Relaxed structures: P-3m1 Mg3Nb6O11(01-12) on P63/mmc MoSe2(0001)

1 cell of Mg3Nb6O11(01-12) on 8 of MoSe2(0001), with [2-1-10] along [1-100]; the film is strained by +3.2% and −4.9% in the plane and +0.8% along its normal. The learned potential PET-MAD placed the film on the substrate, for up to three pairs of terminations. DFT then relaxed up to 6 Å on each side of the interface, with the rest of the substrate held and the rest of the film rigid, and the same atoms of each slab alone.

The interface (24 Mg, 32 Mo, 48 Nb, 88 O and 64 Se atoms), relaxed in r2SCAN+rVV10:
256
Lattice="0 5.733 0 -13.2399 0 0 0 0 64" pbc="T T F"
Se -11.58 0.955 7.343
Se -8.27 0.955 7.343
Se -4.96 0.955 7.343
Se -1.65 0.955 7.343
Se -13.235 3.822 7.343
Se -9.925 3.822 7.343
Se -6.615 3.822 7.343
Se -3.305 3.822 7.343
Mo -13.237 1.91 8.998
Mo -9.927 1.91 8.998
Mo -6.617 1.91 8.998
Mo -3.307 1.91 8.998
Mo -11.582 4.777 8.998
Mo -8.272 4.777 8.998
Mo -4.962 4.777 8.998
Mo -1.652 4.777 8.998
Se -11.582 0.954 10.646
Se -8.272 0.954 10.646
Se -4.962 0.954 10.646
Se -1.653 0.954 10.646
Se -13.237 3.821 10.646
Se -9.928 3.821 10.646
Se -6.617 3.821 10.646
Se -3.307 3.821 10.646
Se -9.93 1.911 13.931
Se -6.62 1.911 13.931
Se -3.31 1.911 13.931
Se 0 1.911 13.931
Se -11.585 4.777 13.931
Se -8.275 4.777 13.931
Se -4.965 4.777 13.931
Se -1.655 4.777 13.931
Mo -11.585 0.956 15.591
Mo -8.275 0.956 15.591
Mo -4.965 0.956 15.591
Mo -1.655 0.956 15.591
Mo -9.93 3.822 15.591
Mo -6.62 3.822 15.591
Mo -3.31 3.822 15.591
Mo 0 3.822 15.591
Se -9.93 1.911 17.25
Se -6.62 1.911 17.25
Se -3.31 1.911 17.25
Se 0 1.911 17.25
Se -11.585 4.777 17.25
Se -8.275 4.777 17.25
Se -4.965 4.777 17.25
Se -1.655 4.777 17.25
Se -11.585 0.956 20.494
Se -8.275 0.956 20.494
Se -4.965 0.956 20.494
Se -1.655 0.956 20.494
Se -9.93 3.822 20.494
Se -6.62 3.822 20.494
Se -3.31 3.822 20.494
Se 0 3.822 20.494
Mo -9.93 1.911 22.154
Mo -6.62 1.911 22.154
Mo -3.31 1.911 22.154
Mo 0 1.911 22.154
Mo -11.585 4.777 22.154
Mo -8.275 4.777 22.154
Mo -4.965 4.777 22.154
Mo -1.655 4.777 22.154
Se -11.585 0.956 23.813
Se -8.275 0.956 23.813
Se -4.965 0.956 23.813
Se -1.655 0.956 23.813
Se -9.93 3.822 23.813
Se -6.62 3.822 23.813
Se -3.31 3.822 23.813
Se 0 3.822 23.813
Se -11.581 2.861 27.047
Se -1.659 2.87 27.049
Se -9.909 0.026 27.055
Se -6.618 0.013 27.088
Se -3.354 0.001 27.061
Se -0.007 0.013 27.073
Se -8.272 2.832 27.076
Se -4.974 2.878 27.09
Mo -9.946 1.941 28.734
Mo -3.309 1.904 28.712
Mo -13.236 1.965 28.724
Mo -8.271 4.743 28.695
Mo -11.556 4.751 28.693
Mo -1.713 4.77 28.703
Mo -6.616 1.928 28.76
Mo -4.971 4.779 28.76
Se -9.89 0.002 30.317
Se -0.012 5.685 30.274
Se -3.328 0.018 30.419
Se -4.924 2.862 30.402
Se -1.669 2.879 30.376
Se -6.688 5.726 30.369
Se -8.278 2.863 30.455
Se -11.649 2.954 30.488
O -11.404 0.253 32.523
Nb -12.896 4.841 32.774
O -6.128 1.486 32.918
O -6.123 4.278 33.042
Mg -4.238 1.564 33.202
O -1.057 0.239 33.265
Nb -7.659 2.791 33.27
Nb -7.437 0.117 33.376
O -0.704 3.33 33.354
O -9.043 4.467 33.473
Mg -2.292 4.461 33.829
Nb -10.257 0.44 34.116
O -3.769 0.046 34.336
O -3.689 3.057 34.32
Mg -0.455 1.734 34.393
Nb -10.238 3.09 34.455
O -11.854 4.565 34.563
O -11.719 1.754 34.871
Nb -5.187 4.373 34.936
O -6.764 0.08 35.311
O -6.733 2.968 35.291
Nb -8.255 1.556 35.65
O -1.718 4.439 35.808
O -1.61 1.571 35.971
O -9.735 0.192 36.16
Mg -13.01 4.441 36.218
O -9.648 2.954 36.34
Nb -3.181 0.042 36.371
Nb -3.167 3.078 36.388
Mg -11.148 1.545 36.849
O -4.538 1.555 36.814
Nb -5.887 0.028 37.288
Nb -5.895 3.07 37.283
O -12.592 0.195 37.416
O -12.595 2.942 37.421
Mg -9.279 4.515 37.464
O -7.447 1.536 37.705
O -7.345 4.423 37.897
Nb -0.791 1.554 38.002
O -2.337 0.131 38.356
O -2.336 2.998 38.353
Nb -3.885 4.438 38.709
O -10.567 1.567 38.824
O -10.461 4.443 39.009
O -5.318 0.066 39.287
Mg -8.616 1.562 39.283
O -5.315 3.06 39.282
Nb -12.032 0.221 39.43
Nb -12.009 2.92 39.423
Mg -6.763 4.429 39.884
O -0.141 4.433 39.883
Nb -1.52 0.21 40.345
Nb -1.497 2.911 40.339
O -8.211 0.067 40.483
Mg -4.918 1.567 40.484
O -8.208 3.06 40.482
O -3.067 4.42 40.76
O -2.966 1.564 40.942
Nb -9.641 4.421 41.057
O -11.186 0.132 41.408
O -11.187 2.998 41.411
Nb -12.735 1.572 41.764
O -6.177 4.433 41.879
O -6.071 1.577 42.064
O -0.925 0.194 42.337
O -0.928 2.933 42.342
Mg -4.226 4.428 42.339
Nb -7.619 0.053 42.478
Nb -7.642 3.088 42.485
O -8.991 1.566 42.938
Mg -2.373 1.562 42.939
Nb -10.347 0.044 43.394
Nb -10.37 3.076 43.4
O -3.818 0.193 43.537
O -3.821 2.933 43.538
Mg -0.527 4.434 43.539
O -11.917 1.553 43.815
O -11.816 4.431 43.997
Nb -5.251 1.554 44.112
O -6.797 0.131 44.467
O -6.796 2.998 44.463
Nb -8.345 4.438 44.819
O -1.787 1.567 44.934
O -1.681 4.443 45.119
O -9.778 0.066 45.397
Mg -13.076 1.562 45.394
O -9.775 3.06 45.392
Nb -3.252 0.221 45.54
Nb -3.229 2.92 45.533
Mg -11.223 4.429 45.995
O -4.601 4.433 45.993
Nb -5.957 2.911 46.449
Nb -5.98 0.21 46.455
O -12.67 0.067 46.593
Mg -9.377 1.567 46.594
O -12.668 3.06 46.592
O -7.527 4.42 46.87
O -7.425 1.564 47.052
Nb -0.861 4.421 47.167
O -2.406 0.132 47.519
O -2.407 2.998 47.522
Nb -3.955 1.572 47.874
O -10.637 4.433 47.989
O -10.531 1.577 48.174
O -5.385 0.194 48.447
Mg -8.686 4.428 48.449
O -5.388 2.933 48.453
Nb -12.079 0.053 48.588
Nb -12.102 3.088 48.595
Mg -6.833 1.562 49.05
O -0.211 1.566 49.048
Nb -1.567 0.044 49.504
Nb -1.59 3.076 49.51
O -8.278 0.193 49.647
O -8.28 2.933 49.648
Mg -4.987 4.434 49.65
O -3.137 1.553 49.925
O -3.035 4.431 50.107
Nb -9.711 1.554 50.222
O -11.257 0.131 50.577
O -11.256 2.998 50.574
Nb -12.805 4.438 50.929
O -6.246 1.567 51.044
O -6.14 4.408 51.229
O -1.003 0.064 51.517
Mg -4.29 1.632 51.491
O -1.005 3.073 51.506
Nb -7.707 0.197 51.636
Nb -7.726 2.892 51.627
O -9.064 4.426 52.141
Mg -2.411 4.402 52.132
O -3.852 0.077 52.614
Nb -10.424 0.23 52.56
Mg -0.547 1.584 52.603
Nb -10.435 2.924 52.562
O -3.809 3.033 52.817
O -12.003 4.479 52.995
O -11.906 1.572 53.196
Nb -5.291 4.408 53.245
O -6.802 2.93 53.568
O -6.932 0.006 53.704
Nb -8.4 1.527 54.018
O -1.7 1.673 54.239
O -1.842 4.573 54.215
Nb -3.382 0.184 54.556
O -9.816 2.952 54.637
Mg -13.094 4.731 54.614
O -9.926 0.232 54.656
Nb -3.407 3.29 54.926
Mg -11.287 1.654 55.141
Nb -6.182 2.85 55.43
Mg -9.035 4.494 55.477
Nb -5.928 5.615 55.55
O -4.571 1.557 55.637
O -12.596 3.16 55.687
O -12.846 0.486 55.888
Nb -0.793 2 55.872
O -7.455 1.299 55.993
O -7.306 4.224 56.268
O -2.222 2.802 56.703

The strained slab of P-3m1 Mg3Nb6O11(01-12) alone (24 Mg, 48 Nb and 88 O atoms), relaxed in r2SCAN+rVV10:
160
Lattice="0 5.733 0 -13.2399 0 0 0 0 38.4" pbc="T T F"
O -11.424 5.589 6.928
O -6.291 1.406 7.423
O -0.763 3.345 7.748
O -6.138 4.264 7.738
Nb -12.839 4.86 7.807
O -9.053 4.412 7.926
O -1.013 0.3 8.017
Nb -7.645 2.799 8.099
Nb -7.521 0.037 8.199
Mg -4.566 1.611 8.215
Mg -2.336 4.509 8.516
Nb -10.222 0.466 8.74
O -3.777 0.078 9.048
Nb -10.197 3.072 9.048
O -3.679 3.092 9.028
Mg -0.516 1.877 9.074
O -11.947 4.619 9.438
O -11.762 1.753 9.471
Nb -5.192 4.402 9.691
O -6.728 0.104 10.049
O -6.648 2.917 9.991
Nb -8.314 1.577 10.381
O -1.709 4.443 10.463
O -1.609 1.611 10.683
O -9.818 0.225 10.843
O -9.76 2.948 11.037
Nb -3.179 0.061 11.108
Nb -3.176 3.105 11.122
Mg -13.083 4.477 11.083
Mg -11.19 1.575 11.517
O -4.518 1.57 11.549
Nb -5.894 0.044 12.022
Nb -5.897 3.088 12.016
Mg -9.334 4.517 12.136
O -12.603 0.233 12.165
O -12.613 2.955 12.157
O -7.458 1.558 12.42
O -7.374 4.438 12.606
Nb -0.801 1.577 12.735
O -2.347 0.154 13.09
O -2.346 3.021 13.087
Nb -3.895 4.461 13.442
O -10.577 1.589 13.558
O -10.472 4.466 13.743
O -5.328 0.089 14.021
Mg -8.627 1.584 14.017
O -5.326 3.083 14.015
Nb -12.042 0.244 14.164
Nb -12.019 2.943 14.156
Mg -6.773 4.451 14.618
O -0.151 4.456 14.616
Nb -1.53 0.232 15.079
Nb -1.507 2.933 15.072
O -8.221 0.089 15.216
Mg -4.928 1.59 15.218
O -8.218 3.082 15.215
O -3.077 4.442 15.493
O -2.976 1.587 15.675
Nb -9.651 4.444 15.79
O -11.196 0.155 16.142
O -11.197 3.02 16.145
Nb -12.745 1.594 16.497
O -6.187 4.456 16.613
O -6.082 1.599 16.798
O -0.936 0.216 17.07
O -0.938 2.956 17.076
Mg -4.237 4.451 17.072
Nb -7.629 0.076 17.211
Nb -7.652 3.11 17.219
O -9.001 1.589 17.671
Mg -2.383 1.585 17.673
Nb -10.357 0.067 18.128
Nb -10.38 3.099 18.134
O -3.828 0.216 18.27
O -3.831 2.956 18.272
Mg -0.538 4.456 18.273
O -11.927 1.576 18.549
O -11.826 4.454 18.73
Nb -5.261 1.577 18.846
O -6.807 0.154 19.2
O -6.806 3.021 19.197
Nb -8.355 4.461 19.553
O -1.797 1.589 19.668
O -1.692 4.466 19.853
O -9.788 0.089 20.131
Mg -13.086 1.584 20.127
O -9.786 3.083 20.125
Nb -3.262 0.244 20.274
Nb -3.239 2.943 20.267
Mg -11.233 4.451 20.728
O -4.611 4.456 20.726
Nb -5.99 0.232 21.189
Nb -5.967 2.933 21.183
O -12.681 0.089 21.327
Mg -9.387 1.59 21.328
O -12.678 3.082 21.325
O -7.537 4.442 21.604
O -7.436 1.587 21.785
Nb -0.871 4.444 21.901
O -2.416 0.155 22.252
O -2.417 3.02 22.255
Nb -3.965 1.594 22.608
O -10.647 4.456 22.723
O -10.541 1.599 22.908
O -5.396 0.216 23.18
O -5.398 2.956 23.186
Mg -8.696 4.451 23.182
Nb -12.089 0.076 23.322
Nb -12.112 3.11 23.329
Mg -6.843 1.585 23.783
O -0.221 1.589 23.781
Nb -1.577 0.067 24.238
Nb -1.6 3.099 24.244
O -8.288 0.216 24.38
O -8.291 2.956 24.382
Mg -4.997 4.456 24.383
O -3.147 1.576 24.659
O -3.046 4.454 24.84
Nb -9.721 1.577 24.956
O -11.267 0.154 25.31
O -11.266 3.021 25.307
Nb -12.815 4.461 25.663
O -6.257 1.589 25.778
O -6.15 4.431 25.963
Mg -4.3 1.655 26.224
O -1.015 3.096 26.239
O -1.013 0.087 26.25
Nb -7.717 0.219 26.37
Nb -7.736 2.915 26.36
O -9.074 4.448 26.875
Mg -2.421 4.424 26.866
O -3.862 0.1 27.347
Nb -10.434 0.252 27.293
Mg -0.557 1.607 27.336
Nb -10.446 2.947 27.296
O -3.82 3.055 27.55
O -12.013 4.501 27.729
O -11.916 1.594 27.929
Nb -5.301 4.431 27.979
O -6.812 2.953 28.302
O -6.943 0.029 28.438
Nb -8.41 1.55 28.752
O -1.852 4.595 28.949
O -1.711 1.695 28.972
Nb -3.392 0.206 29.29
Mg -13.104 4.754 29.347
O -9.936 0.255 29.39
O -9.826 2.975 29.37
Nb -3.417 3.313 29.66
Mg -11.297 1.676 29.874
Nb -6.192 2.872 30.164
Mg -9.045 4.517 30.211
Nb -5.938 5.638 30.284
O -4.581 1.579 30.371
O -12.606 3.183 30.421
O -12.856 0.508 30.621
Nb -0.803 2.022 30.605
O -7.465 1.321 30.726
O -7.316 4.247 31.002
O -2.232 2.825 31.437
